Relaxed structures from a DFT study of N on O's site in amorphous InGaZnO4 (cooled at 3 K/ps)

They can include metastable forms and reference structures, such as a clean host or a free molecule. Learned potentials proposed many of the starting structures, and made any amorphous part.

A periodic cell (Ga24In24NO95Zn24, charge -1), relaxed in HSE06:
168
Lattice="12.8984 0 0 0 12.8984 0 0 0 12.8984" pbc="T T T"
Zn 3.369 6.589 0.227
O 9.679 11.976 0.229
O 1.453 2.919 0.318
O 12.671 7.104 0.332
O 11.34 1.424 0.4
O 4.683 2.209 0.42
O 7.653 4.27 0.355
Zn 7.921 6.401 0.391
Ga 7.85 12.168 0.355
O 11.553 4.055 0.617
O 5.814 12.248 0.586
O 9.717 6.374 0.822
Ga 10.928 7.681 0.779
O 7.827 1.031 1.079
Zn 5.828 4.779 1.264
O 4.787 9.493 1.261
Ga 0.926 12.264 1.298
O 7.575 10.614 1.443
O 12.086 11.606 1.437
In 12.728 2.467 1.591
In 3.134 3.077 1.649
O 3.913 5.028 1.552
O 6.449 6.692 1.576
Zn 10.577 0.089 1.651
O 2.671 7.607 1.685
O 10.653 9.272 1.697
In 8.342 2.869 1.812
In 5.793 1.081 1.856
O 0.872 5.211 1.909
O 2.432 11.439 1.868
Zn 10.687 5.104 2.025
Zn 2.89 9.52 2.122
Ga 5.866 10.604 2.159
In 0.658 7.31 2.343
Zn 8.963 9.837 2.402
O 0.746 0.805 2.465
O 6.449 3.105 2.654
O 3.969 1.497 2.893
O 11.466 6.752 2.858
O 9.403 4.062 3.043
Zn 3.442 6.361 3.004
N 0.64 9.247 3.093
O 5.316 12.073 3.149
Zn 3.363 12.506 3.113
O 10.23 1.209 3.238
In 11.818 10.387 3.178
O 12.188 3.481 3.341
In 6.716 7.515 3.421
O 2.098 3.265 3.514
Ga 0.823 4.558 3.675
O 8.791 8.334 3.748
O 9.826 11.14 3.745
O 6.223 9.506 3.778
O 7.176 0.911 3.937
O 1.716 6.212 4.102
Ga 10.444 7.513 4.132
O 3.306 9.644 4.145
Zn 8.939 0.043 4.239
Zn 0.706 0.262 4.305
O 4.769 6.882 4.252
Ga 11.146 2.365 4.358
Ga 6.35 2.554 4.511
O 7.158 5.873 4.622
In 3.372 2.243 4.825
O 4.897 3.743 4.786
Ga 6.082 12.492 4.824
O 2.575 0.119 4.948
In 8.777 4.705 4.94
In 1.406 9.677 4.948
O 12.698 11.493 4.902
Ga 4.865 9.629 5.038
Ga 5.43 5.449 5.164
O 11.035 8.951 5.206
O 12.423 1.416 5.413
O 10.156 6.233 5.43
In 9.042 9.931 5.377
O 7.632 11.588 5.454
O 5.269 1.213 5.626
O 10.368 3.411 5.684
O 0.248 4.788 5.734
O 7.505 3.229 5.809
O 4.898 11.373 5.771
Ga 1.356 6.324 5.893
O 9.581 0.566 6.131
O 0.676 8.015 6.247
In 11.443 12.458 6.283
Ga 3.295 12.033 6.37
Zn 0.583 2.792 6.466
Zn 11.336 4.98 6.461
O 2.476 2.859 6.571
Zn 9.098 2.31 6.711
O 8.049 8.641 6.673
O 5.148 8.808 6.656
O 2.169 10.592 6.737
Ga 11.943 8.7 6.827
O 2.789 6.124 6.949
O 5.36 5.504 7.002
Zn 9.078 7.097 7.012
O 10.081 10.932 7.07
O 8.543 5.341 7.442
In 8.242 12.203 7.358
Ga 5.237 1.254 7.525
O 3.765 0.168 7.812
In 3.39 4.232 7.839
In 6.794 4.178 7.784
In 4.327 7.249 7.772
O 10.806 7.697 7.811
Ga 6.647 9.098 7.766
O 6.874 0.719 8.117
O 12.533 2.572 8.145
O 5.082 2.982 8.118
O 12.641 9.772 8.191
O 12.066 12.518 8.234
O 8.551 2.894 8.428
Ga 1.596 9.88 8.351
O 11.373 5.056 8.468
O 7.06 10.724 8.489
O 1.519 4.682 8.851
O 5.975 7.852 8.955
O 2.658 8.367 8.983
Ga 12.566 1.066 9.201
Ga 12.783 4.026 9.213
In 10.99 10.933 9.161
Ga 11.358 6.79 9.292
O 9.07 12.536 9.35
In 9.252 4.706 9.365
O 3.983 5.725 9.456
Zn 2.934 12.847 9.538
O 2.253 10.961 9.714
In 8.064 1.43 9.82
In 1.952 6.471 9.778
O 1.319 0.922 9.941
O 7.157 4.931 9.896
O 9.365 9.833 10.044
Ga 8.048 11.065 10.014
O 0.029 7.217 10.062
O 9.847 6.498 10.256
O 11.352 1.373 10.538
In 5.896 6.569 10.596
O 3.316 2.725 10.863
In 3.298 9.289 10.893
O 4.342 0.126 10.951
O 6.515 2.18 11.018
O 9.028 3.235 11.005
O 12.45 4.102 10.993
Zn 9.153 8.155 11.062
O 11.889 11.225 11.074
Zn 3.703 4.538 11.172
O 5.113 10.103 11.286
Zn 0.974 11.23 11.251
O 7.283 11.959 11.4
Ga 4.755 1.837 11.527
Ga 7.095 3.881 11.516
Zn 1.72 1.76 11.636
O 4.324 7.579 11.721
Zn 12.836 8.339 11.685
In 10.891 2.951 11.849
O 2.168 5.703 11.77
O 7.34 7.676 11.833
Ga 5.411 11.797 11.756
Zn 11.822 0.091 11.927
O 5.476 4.9 11.928
O 1.49 9.438 11.864
O 10.854 8.659 12.042
O 0.986 12.82 12.436
Zn 5.739 8.665 12.714
In 0.419 5.043 12.763
Zn 10.866 10.484 12.797
